Relaxed structures: C2/m As2Te3(001) on Pnma Li3PO4(100)

2 cells of As2Te3(001) on 2 of Li3PO4(100), with [1-10] along [01-1]; the film is strained by +4.2% and −3.7% in the plane and +0.6% along its normal. The learned potential PET-MAD placed the film on the substrate, for up to three pairs of terminations. DFT then relaxed up to 6 Å on each side of the interface, with the rest of the substrate held and the rest of the film rigid, and the same atoms of each slab alone.

The interface (24 As, 48 Li, 64 O, 16 P and 36 Te atoms), relaxed in r2SCAN+rVV10:
188
Lattice="4.8759 6.0636 0 -4.8759 6.0636 0 0 0 64" pbc="T T F"
O 0.999 2.786 7.021
O -3.872 6.307 7.019
O 1.004 6.307 7.019
O 0.999 8.849 7.021
Li -0.876 2.977 7.097
Li -0.872 6.121 7.101
Li 4.004 6.121 7.101
Li -0.876 9.041 7.097
P -3.374 7.579 7.719
O -1.816 7.581 7.718
P 1.502 7.579 7.719
O 3.059 7.581 7.718
Li 1.049 4.547 7.816
Li 1.049 10.61 7.816
O -1.023 4.549 8.102
O -1.023 10.613 8.102
O 1.022 1.513 9.196
O 1.022 7.577 9.196
Li -0.999 1.516 9.471
Li -0.999 7.58 9.471
O -3.057 4.545 9.584
P -1.517 4.548 9.568
O 1.819 4.545 9.584
P 3.359 4.548 9.568
Li 0.958 3.033 10.348
O -0.998 3.289 10.291
O -1.002 5.809 10.29
O 3.874 5.809 10.29
Li -3.918 6.059 10.348
Li 0.958 6.059 10.348
Li 0.958 9.097 10.348
O -0.998 9.352 10.291
Li -1.485 3.024 12.122
Li -1.485 6.072 12.122
Li 3.391 6.072 12.122
Li -1.485 9.087 12.122
O 1.434 2.775 12.188
O -3.441 6.32 12.188
O 1.434 6.32 12.188
O 1.434 8.839 12.188
O -0.616 1.516 12.907
P 0.927 1.516 12.921
O -0.616 7.58 12.907
P 0.927 7.579 12.921
Li -3.429 4.548 13.04
Li 1.447 4.548 13.04
O -1.432 4.548 13.299
O 3.444 4.548 13.299
O -3.444 7.579 14.373
O 1.432 7.579 14.373
Li -1.447 7.579 14.632
Li 3.429 7.58 14.632
P -0.927 4.548 14.751
O 0.616 4.548 14.765
P -0.927 10.611 14.751
O 0.616 10.611 14.765
Li 1.485 3.04 15.55
O -1.435 3.288 15.484
O -1.434 5.807 15.484
O 3.441 5.807 15.484
Li -3.391 6.055 15.55
Li 1.485 6.056 15.55
Li 1.485 9.104 15.55
O -1.435 9.352 15.484
Li -0.953 3.024 17.325
Li -0.953 6.072 17.325
Li 3.923 6.072 17.325
Li -0.953 9.087 17.325
O 1.003 2.775 17.39
O -3.872 6.32 17.39
O 1.004 6.32 17.39
O 1.003 8.839 17.39
P -3.365 7.579 18.124
O -1.822 7.579 18.109
P 1.511 7.579 18.124
O 3.054 7.579 18.109
Li 0.991 4.548 18.243
Li 0.991 10.611 18.243
O -1.006 4.548 18.501
O -1.006 10.611 18.501
O 1.006 1.516 19.576
O 1.006 7.58 19.576
Li -0.99 1.516 19.834
Li -0.991 7.58 19.834
O -3.054 4.548 19.968
P -1.511 4.548 19.953
O 1.822 4.548 19.968
P 3.365 4.548 19.953
O -1.003 3.288 20.687
O -1.003 5.807 20.687
O 3.872 5.807 20.687
O -1.004 9.352 20.687
Li 0.953 3.04 20.752
Li -3.923 6.055 20.752
Li 0.953 6.056 20.752
Li 0.953 9.103 20.752
Li -1.471 3.01 22.526
Li -1.474 6.071 22.53
Li 3.385 6.065 22.534
Li -1.5 9.092 22.526
O 1.416 2.782 22.587
O -3.432 6.328 22.605
O 1.426 6.315 22.602
O 1.445 8.834 22.598
O -0.626 1.505 23.315
P 0.916 1.524 23.326
O -0.63 7.589 23.286
P 0.91 7.579 23.32
Li -3.418 4.547 23.393
Li 1.424 4.542 23.434
O -1.385 4.53 23.665
O 3.426 4.543 23.677
O -3.461 7.612 24.789
O 1.382 7.576 24.795
P -0.938 4.546 25.149
Li -1.363 7.599 25.067
Li 3.46 7.58 25.073
P -0.943 10.618 25.142
O 0.614 10.65 25.108
O 0.615 4.52 25.198
O -1.439 5.837 25.814
Li -3.319 6.032 25.751
Li 1.48 9.16 25.806
Li 1.601 3.085 25.877
O -1.498 3.302 25.867
O 3.406 5.81 25.855
Li 1.524 6.01 25.85
O -1.388 9.337 25.859
As -0.475 1.679 28.272
As -2.964 4.799 28.352
Te 1.429 3.263 29.062
Te -0.994 6.309 29.17
Te 2.3 8.622 29.721
Te -0.117 11.683 29.883
As -0.404 4.273 31.079
As -2.835 7.293 31.114
Te 1.522 5.78 32.197
Te -0.897 8.823 32.237
Te -2.451 5.128 32.845
Te -0.02 2.087 32.897
As 1.935 3.605 33.989
As -0.503 6.637 33.989
Te 4.09 5.338 35.431
Te 1.652 8.37 35.431
Te 0.064 4.625 35.959
Te -2.374 7.657 35.959
As 2 6.143 36.944
As -0.438 9.175 36.944
As 0.092 2.168 38.25
As -2.346 5.2 38.25
Te 2.023 3.686 39.256
Te -0.415 6.718 39.256
Te -2.01 2.973 39.759
Te -4.448 6.005 39.759
As 0.155 4.686 41.213
As -2.283 7.718 41.213
Te 2.154 6.259 42.241
Te -0.283 9.29 42.241
Te 0.602 2.544 43.013
Te -1.836 5.575 43.013
As 2.608 4.107 44.039
As 0.17 7.139 44.039
Te 2.325 8.873 45.481
Te -0.113 11.904 45.481
Te 0.738 5.128 46.008
Te -1.7 8.159 46.008
As 2.673 6.646 46.994
As 0.236 9.677 46.994
As 0.766 2.671 48.3
As -1.672 5.702 48.3
Te 2.697 4.189 49.306
Te 0.259 7.221 49.306
Te -1.336 3.476 49.809
Te -3.774 6.507 49.809
As 0.829 5.189 51.263
As -1.609 8.22 51.263
Te 2.797 6.718 52.339
Te 0.359 9.749 52.339
Te 1.25 3.038 53.082
Te -1.187 6.069 53.082
As 3.216 4.565 54.152
As 0.778 7.597 54.152
Te -1.913 3.239 55.553
Te -4.351 6.271 55.553
Te 1.388 5.572 56.137
Te -1.05 8.604 56.137
As 3.315 7.095 57.013
As 0.877 10.127 57.013

The strained slab of C2/m As2Te3(001) alone (24 As and 36 Te atoms), relaxed in r2SCAN+rVV10:
60
Lattice="4.8759 6.0636 0 -4.8759 6.0636 0 0 0 43.2" pbc="T T F"
As -0.478 1.748 7.258
As -2.915 4.779 7.258
Te 1.449 3.282 8.093
Te -0.988 6.315 8.093
Te 2.338 8.662 8.756
Te -0.099 11.693 8.756
As -0.378 4.286 10.073
As -2.815 7.317 10.074
Te 1.561 5.806 11.18
Te -0.877 8.838 11.179
Te 0.019 2.125 11.86
Te -2.419 5.155 11.86
As 1.981 3.637 12.966
As -0.457 6.669 12.966
Te 4.136 5.37 14.407
Te 1.698 8.402 14.407
Te 0.111 4.657 14.935
Te -2.327 7.689 14.935
As 2.047 6.175 15.92
As -0.391 9.207 15.92
As 0.139 2.2 17.227
As -2.299 5.232 17.227
Te 2.07 3.718 18.233
Te -0.368 6.75 18.233
Te -1.963 3.005 18.735
Te -4.401 6.037 18.735
As 0.202 4.718 20.189
As -2.236 7.75 20.189
Te 2.201 6.291 21.218
Te -0.237 9.323 21.218
Te 0.648 2.576 21.99
Te -1.79 5.608 21.99
As 2.655 4.14 23.015
As 0.217 7.171 23.015
Te 2.372 8.905 24.457
Te -0.066 11.937 24.457
Te 0.785 5.16 24.985
Te -1.653 8.191 24.985
As 2.72 6.678 25.97
As 0.282 9.71 25.97
As 0.812 2.703 27.276
As -1.626 5.734 27.276
Te 2.743 4.221 28.282
Te 0.305 7.253 28.282
Te -1.29 3.508 28.785
Te -3.728 6.54 28.785
As 0.875 5.221 30.239
As -1.563 8.253 30.239
Te 2.844 6.75 31.316
Te 0.406 9.782 31.316
Te 1.297 3.07 32.058
Te -1.141 6.102 32.058
As 3.262 4.597 33.129
As 0.824 7.629 33.129
Te -1.866 3.271 34.53
Te -4.304 6.303 34.53
Te 1.435 5.605 35.114
Te -1.003 8.636 35.114
As 3.362 7.128 35.989
As 0.924 10.159 35.989
